Relaxed structures: Fm-3m GeTe(100) on P4/nmm BiOBr(001)

4 cells of GeTe(100) on 5 of BiOBr(001), with [01-1] along [120]; the film is strained by +4.4% and +4.4% in the plane and −0.4% along its normal. The learned potential PET-MAD placed the film on the substrate, for up to three pairs of terminations. DFT then relaxed up to 6 Å on each side of the interface, with the rest of the substrate held and the rest of the film rigid, and the same atoms of each slab alone.

The interface (30 Bi, 30 Br, 32 Ge, 30 O and 32 Te atoms), relaxed in r2SCAN+rVV10:
154
Lattice="3.9257 7.8514 0 -7.8514 3.9257 0 0 0 60.48" pbc="T T F"
Br -5.892 3.93 7.126
Br -1.967 3.93 7.126
Br 1.959 3.93 7.126
Br -1.967 7.856 7.126
Br 1.959 7.856 7.126
Bi -0.006 1.962 8.719
Bi -3.932 5.888 8.719
Bi -0.006 5.888 8.719
Bi -3.932 9.814 8.719
Bi -0.006 9.814 8.719
O -0.003 0.003 9.96
O -1.966 1.964 9.96
O -3.929 3.929 9.96
O -0.003 3.929 9.96
O -5.891 5.89 9.96
O -1.966 5.89 9.96
O 1.96 5.89 9.96
O -3.928 7.854 9.96
O -0.003 7.854 9.96
O -1.966 9.815 9.96
Bi -5.891 3.929 11.206
Bi -1.965 3.929 11.206
Bi 1.96 3.929 11.206
Bi -1.966 7.854 11.206
Bi 1.96 7.854 11.206
Br -3.926 1.963 12.747
Br 0 1.963 12.747
Br -3.926 5.889 12.747
Br 0 5.889 12.747
Br -3.926 9.814 12.747
Br -5.889 3.926 15.3
Br -1.963 3.926 15.3
Br 1.963 3.926 15.3
Br -1.963 7.851 15.3
Br 1.963 7.851 15.3
Bi -3.926 1.963 16.848
Bi 0 1.963 16.848
Bi -3.926 5.889 16.848
Bi 0 5.889 16.848
Bi -3.926 9.814 16.848
O 0 0 18.096
O -1.963 1.963 18.096
O -3.926 3.926 18.096
O 0 3.926 18.096
O -5.889 5.889 18.096
O -1.963 5.889 18.096
O 1.963 5.889 18.096
O -3.926 7.851 18.096
O 0 7.851 18.096
O -1.963 9.814 18.096
Bi -5.889 3.926 19.345
Bi -1.963 3.926 19.345
Bi 1.963 3.926 19.345
Bi -1.963 7.851 19.345
Bi 1.963 7.851 19.345
Br -3.926 1.963 20.893
Br 0 1.963 20.893
Br -3.926 5.889 20.893
Br 0 5.889 20.893
Br -3.926 9.814 20.893
Br -5.889 3.926 23.446
Br -1.963 3.926 23.446
Br 1.963 3.926 23.446
Br -1.963 7.851 23.446
Br 1.963 7.851 23.446
Bi -3.923 1.964 24.984
Bi 0.005 1.962 24.986
Bi -3.928 5.886 24.99
Bi -0.005 5.886 24.987
Bi -3.927 9.81 24.982
O 0 0.002 26.227
O -1.964 1.964 26.228
O -3.93 3.924 26.232
O 0.001 3.921 26.231
O -5.889 5.888 26.233
O -1.965 5.88 26.23
O 1.968 5.886 26.225
O -0.003 7.85 26.225
O -3.922 7.851 26.229
O -1.966 9.812 26.228
Bi -5.892 3.916 27.47
Bi -1.962 3.921 27.468
Bi 1.962 3.928 27.47
Bi 1.964 7.846 27.461
Bi -1.963 7.857 27.466
Br 0.037 5.864 28.998
Br -3.913 9.839 29.041
Br -0.042 9.789 29.026
Br -0.021 1.985 29.053
Br -3.919 5.877 29.076
Te -6.561 4.486 32.446
Te -2.57 2.353 32.482
Te -0.722 6.477 32.508
Te -4.565 8.209 32.458
Ge 0.122 3.064 32.577
Ge -3.97 5.522 32.602
Ge 1.885 7.497 32.564
Ge -1.876 8.974 32.583
Ge -6.727 4.127 35.226
Ge -4.902 8.432 35.234
Ge -2.932 2.554 35.257
Te 0.292 3.488 35.322
Ge -0.852 6.088 35.269
Te 2.304 7.27 35.299
Te -1.67 9.383 35.322
Te -3.591 5.31 35.353
Te -2.655 2.437 38.419
Ge 0.289 3.419 38.419
Te -6.58 4.4 38.419
Ge -3.636 5.382 38.419
Te -0.692 6.363 38.419
Ge 2.252 7.345 38.419
Te -4.618 8.326 38.419
Ge -1.673 9.307 38.419
Ge -2.655 2.437 41.381
Te 0.289 3.419 41.381
Ge -6.58 4.4 41.381
Te -3.636 5.382 41.381
Ge -0.692 6.363 41.381
Te 2.252 7.345 41.381
Ge -4.618 8.326 41.381
Te -1.673 9.307 41.381
Te -2.655 2.437 44.342
Ge 0.289 3.419 44.342
Te -6.58 4.4 44.342
Ge -3.636 5.382 44.342
Te -0.692 6.363 44.342
Ge 2.252 7.345 44.342
Te -4.618 8.326 44.342
Ge -1.673 9.307 44.342
Ge -2.655 2.437 47.304
Te 0.289 3.419 47.304
Ge -6.58 4.4 47.304
Te -3.636 5.382 47.304
Ge -0.692 6.363 47.304
Te 2.252 7.345 47.304
Ge -4.618 8.326 47.304
Te -1.673 9.307 47.304
Te -2.743 2.258 50.448
Te -6.668 4.221 50.448
Te -0.78 6.184 50.448
Te -4.705 8.147 50.448
Ge 0.343 3.533 50.538
Ge -3.583 5.496 50.538
Ge 2.306 7.459 50.538
Ge -1.62 9.421 50.538
Ge -2.583 2.595 53.189
Ge -6.509 4.558 53.189
Ge -0.62 6.521 53.189
Ge -4.546 8.484 53.189
Te 0.202 3.231 53.32
Te -3.724 5.194 53.32
Te 2.165 7.157 53.32
Te -1.761 9.12 53.32

The strained slab of Fm-3m GeTe(100) alone (32 Ge and 32 Te atoms), relaxed in r2SCAN+rVV10:
64
Lattice="3.9257 7.8514 0 -7.8514 3.9257 0 0 0 34.56" pbc="T T F"
Te -6.569 4.505 6.848
Te -0.679 6.468 6.846
Te -4.532 8.211 6.849
Te -2.568 2.322 6.85
Ge 0.118 3.075 6.997
Ge -3.97 5.518 6.996
Ge 1.919 7.481 6.996
Ge -1.845 8.963 6.997
Ge -2.932 2.537 9.632
Ge -6.73 4.122 9.629
Ge -0.842 6.084 9.627
Ge -4.895 8.425 9.631
Te 0.295 3.485 9.728
Te -3.58 5.297 9.728
Te 2.309 7.26 9.728
Te -1.668 9.375 9.728
Te -2.735 2.39 12.839
Ge 0.21 3.372 12.839
Te -6.66 4.353 12.839
Ge -3.716 5.334 12.839
Te -0.772 6.316 12.839
Ge 2.172 7.297 12.839
Te -4.698 8.279 12.839
Ge -1.753 9.26 12.839
Ge -2.735 2.39 15.8
Te 0.21 3.372 15.8
Ge -6.66 4.353 15.8
Te -3.716 5.334 15.8
Ge -0.772 6.316 15.8
Te 2.172 7.297 15.8
Ge -4.698 8.279 15.8
Te -1.753 9.26 15.8
Te -2.735 2.39 18.762
Ge 0.21 3.372 18.762
Te -6.66 4.353 18.762
Ge -3.716 5.334 18.762
Te -0.772 6.316 18.762
Ge 2.172 7.297 18.762
Te -4.698 8.279 18.762
Ge -1.753 9.26 18.762
Ge -2.735 2.39 21.723
Te 0.21 3.372 21.723
Ge -6.66 4.353 21.723
Te -3.716 5.334 21.723
Ge -0.772 6.316 21.723
Te 2.172 7.297 21.723
Ge -4.698 8.279 21.723
Te -1.753 9.26 21.723
Te -2.822 2.211 24.867
Te -6.748 4.174 24.867
Te -0.86 6.137 24.867
Te -4.785 8.099 24.867
Ge 0.263 3.486 24.957
Ge -3.662 5.448 24.957
Ge 2.226 7.411 24.957
Ge -1.7 9.374 24.957
Ge -2.663 2.548 27.608
Ge -6.589 4.511 27.608
Ge -0.7 6.474 27.608
Ge -4.626 8.437 27.608
Te 0.122 3.184 27.739
Te -3.804 5.147 27.739
Te 2.085 7.109 27.739
Te -1.841 9.072 27.739
